Relaxed crystal structures

EuMn7O12 (Im-3), relaxed in r2SCAN:
{"group": "Im-3", "cell": {"a": 7.41}, "sites": [["Eu", "2a", 0, 0, 0], ["Mn", "6b", 0, 0.5, 0.5], ["Mn", "8c", 0.25, 0.25, 0.25], ["O", "24g", 0, 0.1775, 0.3091]]}

Mn2FeReO6 (P21/c), relaxed in r2SCAN:
{"group": "P2_1/c", "cell": {"a": 5.169, "b": 5.329, "c": 9.181, "beta": 124.42}, "sites": [["Mn", "4e", 0.2412, 0.0527, 0.7499], ["Fe", "2a", 0, 0, 0], ["Re", "2d", 0.5, 0, 0.5], ["O", "4e", 0.1264, 0.1839, 0.4383], ["O", "4e", 0.2559, 0.6922, 0.4328], ["O", "4e", 0.3818, 0.0621, 0.2572]]}
